Relaxed surfaces of GaCr4B4 (Immm)

Miller indices refer to the conventional cell with roughly a = 2.9 Å, b = 2.9 Å, c = 18.8 Å. A slab's termination, or an adsorbate's site, needn't be the most stable one. Unless it was free, the lattice is the bulk crystal's, which may come from another functional.

A (001) slab with H added as an adsorbate (16 B, 16 Cr, 4 Ga and 1 H atoms), relaxed in RPBE with the first 22 atoms held:
37
Lattice="5.8785 0 0 0 5.9356 0 0 0 23.7769" pbc="T T F"
Ga 0 0 5.949
Ga 2.939 0 5.949
Cr 1.47 1.479 7.58
Cr 4.409 1.479 7.58
Cr 1.47 4.457 7.581
Cr 4.409 4.457 7.581
B 0 2.968 8.117
B 2.939 2.968 8.117
B 0 0.001 8.208
B 2.939 0.001 8.208
B 1.47 2.967 9.144
B 4.409 2.967 9.144
B 1.47 0 9.164
B 4.409 0 9.164
Cr 0 1.493 9.839
Cr 2.939 1.493 9.839
Cr 0 4.442 9.835
Cr 2.939 4.442 9.835
Cr 1.47 0.01 11.442
Cr 4.409 0.01 11.442
Cr 1.47 2.959 11.438
Cr 4.409 2.959 11.438
B 0 1.484 12.115
B 2.939 1.484 12.123
B 0 4.452 12.114
B 2.939 4.452 12.108
B 1.458 1.484 13.123
B 4.421 1.484 13.123
B 1.48 4.451 13.076
B 4.398 4.451 13.076
Cr 2.939 0.043 13.748
Cr 2.939 2.924 13.749
Cr 0 2.975 13.673
Cr 0 5.928 13.672
H 2.939 1.484 14.841
Ga 1.447 4.451 15.339
Ga 4.432 4.451 15.339

A (001) slab with H added as an adsorbate (16 B, 16 Cr, 4 Ga and 1 H atoms), relaxed in RPBE with the first 22 atoms held:
37
Lattice="5.8785 0 0 0 5.9356 0 0 0 23.7769" pbc="T T F"
Ga 0 0 5.949
Ga 2.939 0 5.949
Cr 1.47 1.479 7.58
Cr 4.409 1.479 7.58
Cr 1.47 4.457 7.581
Cr 4.409 4.457 7.581
B 0 2.968 8.117
B 2.939 2.968 8.117
B 0 0.001 8.208
B 2.939 0.001 8.208
B 1.47 2.967 9.144
B 4.409 2.967 9.144
B 1.47 0 9.164
B 4.409 0 9.164
Cr 0 1.493 9.839
Cr 2.939 1.493 9.839
Cr 0 4.442 9.835
Cr 2.939 4.442 9.835
Cr 1.47 0.01 11.442
Cr 4.409 0.01 11.442
Cr 1.47 2.959 11.438
Cr 4.409 2.959 11.438
B 2.946 1.48 12.134
B 5.872 1.48 12.134
B 2.941 4.456 12.115
B 5.877 4.456 12.115
B 1.47 1.508 13.115
B 1.47 4.429 13.061
B 4.409 4.466 13.079
B 4.409 1.467 13.168
Cr 2.949 2.973 13.691
Cr 5.869 2.973 13.691
Cr 0.043 5.931 13.716
Cr 2.896 5.931 13.716
H 1.47 0.11 14.97
Ga 4.409 4.462 15.333
Ga 1.47 4.201 15.408

A (001) slab with H added as an adsorbate (16 B, 16 Cr, 4 Ga and 1 H atoms), relaxed in RPBE with the first 22 atoms held:
37
Lattice="5.8785 0 0 0 5.9356 0 0 0 23.7769" pbc="T T F"
Ga 0 0 5.949
Ga 2.939 0 5.949
Cr 1.47 1.479 7.58
Cr 4.409 1.479 7.58
Cr 1.47 4.457 7.581
Cr 4.409 4.457 7.581
B 0 2.968 8.117
B 2.939 2.968 8.117
B 0 0.001 8.208
B 2.939 0.001 8.208
B 1.47 2.967 9.144
B 4.409 2.967 9.144
B 1.47 0 9.164
B 4.409 0 9.164
Cr 0 1.493 9.839
Cr 2.939 1.493 9.839
Cr 0 4.442 9.835
Cr 2.939 4.442 9.835
Cr 1.47 0.01 11.442
Cr 4.409 0.01 11.442
Cr 1.47 2.959 11.438
Cr 4.409 2.959 11.438
B 0 1.484 12.141
B 2.939 1.481 12.128
B 0 4.45 12.115
B 2.939 4.451 12.109
B 1.466 4.455 13.071
B 4.412 4.455 13.071
B 1.469 1.485 13.156
B 4.41 1.485 13.156
Cr 0 0.001 13.716
Cr 0 2.975 13.719
Cr 2.939 2.969 13.676
Cr 2.939 5.924 13.68
Ga 1.449 4.431 15.332
Ga 4.429 4.431 15.332
H 0 0.141 15.404

A (001) slab with S added as an adsorbate (16 B, 16 Cr, 4 Ga and 1 S atoms), relaxed in RPBE with the first 22 atoms held:
37
Lattice="5.8785 0 0 0 5.9356 0 0 0 23.7769" pbc="T T F"
Ga 0 0 5.949
Ga 2.939 0 5.949
Cr 1.47 1.479 7.58
Cr 4.409 1.479 7.58
Cr 1.47 4.457 7.581
Cr 4.409 4.457 7.581
B 0 2.968 8.117
B 2.939 2.968 8.117
B 0 0.001 8.208
B 2.939 0.001 8.208
B 1.47 2.967 9.144
B 4.409 2.967 9.144
B 1.47 0 9.164
B 4.409 0 9.164
Cr 0 1.493 9.839
Cr 2.939 1.493 9.839
Cr 0 4.442 9.835
Cr 2.939 4.442 9.835
Cr 1.47 0.01 11.442
Cr 4.409 0.01 11.442
Cr 1.47 2.959 11.438
Cr 4.409 2.959 11.438
B 2.951 1.474 12.125
B 5.867 1.474 12.125
B 0.004 4.457 12.12
B 2.935 4.457 12.12
B 1.47 1.511 13.082
B 1.47 4.431 13.091
B 4.409 4.478 13.066
B 4.409 1.47 13.163
Cr 0.07 0.016 13.743
Cr 2.869 0.016 13.743
Cr 2.944 2.963 13.682
Cr 5.874 2.963 13.682
Ga 4.409 4.362 15.298
Ga 1.47 4.033 15.544
S 1.47 0.385 15.666

A (001) slab with S added as an adsorbate (16 B, 16 Cr, 4 Ga and 1 S atoms), relaxed in RPBE with the first 22 atoms held:
37
Lattice="5.8785 0 0 0 5.9356 0 0 0 23.7769" pbc="T T F"
Ga 0 0 5.949
Ga 2.939 0 5.949
Cr 1.47 1.479 7.58
Cr 4.409 1.479 7.58
Cr 1.47 4.457 7.581
Cr 4.409 4.457 7.581
B 0 2.968 8.117
B 2.939 2.968 8.117
B 0 0.001 8.208
B 2.939 0.001 8.208
B 1.47 2.967 9.144
B 4.409 2.967 9.144
B 1.47 0 9.164
B 4.409 0 9.164
Cr 0 1.493 9.839
Cr 2.939 1.493 9.839
Cr 0 4.442 9.835
Cr 2.939 4.442 9.835
Cr 1.47 0.01 11.442
Cr 4.409 0.01 11.442
Cr 1.47 2.959 11.438
Cr 4.409 2.959 11.438
B 2.959 1.484 12.106
B 5.858 1.484 12.106
B 0.008 4.452 12.125
B 2.931 4.452 12.125
B 1.47 1.485 13.016
B 4.409 1.485 13.144
B 1.47 4.451 13.122
B 4.409 4.452 13.082
Cr 0.024 0.021 13.715
Cr 2.915 0.021 13.715
Cr 0.024 2.948 13.716
Cr 2.915 2.948 13.716
S 1.47 1.484 15.12
Ga 4.409 4.452 15.318
Ga 1.47 4.451 16.138

A (001) slab (16 B, 16 Cr and 4 Ga atoms), relaxed in RPBE with the first 22 atoms held:
36
Lattice="5.8785 0 0 0 5.9356 0 0 0 23.7769" pbc="T T F"
Ga 0 0 5.949
Ga 2.939 0 5.949
Cr 1.47 1.479 7.58
Cr 4.409 1.479 7.58
Cr 1.47 4.457 7.581
Cr 4.409 4.457 7.581
B 0 2.968 8.117
B 2.939 2.968 8.117
B 0 0.001 8.208
B 2.939 0.001 8.208
B 1.47 2.967 9.144
B 4.409 2.967 9.144
B 1.47 0 9.164
B 4.409 0 9.164
Cr 0 1.493 9.839
Cr 2.939 1.493 9.839
Cr 0 4.442 9.835
Cr 2.939 4.442 9.835
Cr 1.47 0.01 11.442
Cr 4.409 0.01 11.442
Cr 1.47 2.959 11.438
Cr 4.409 2.959 11.438
B 0 1.487 12.133
B 2.939 1.487 12.133
B 0.001 4.45 12.111
B 2.939 4.45 12.111
B 1.47 4.453 13.07
B 4.409 4.451 13.07
B 1.47 1.487 13.164
B 4.409 1.487 13.164
Cr 0 2.976 13.696
Cr 2.939 2.976 13.696
Cr 2.94 5.93 13.695
Cr 5.878 5.93 13.695
Ga 1.47 4.456 15.331
Ga 4.409 4.456 15.331
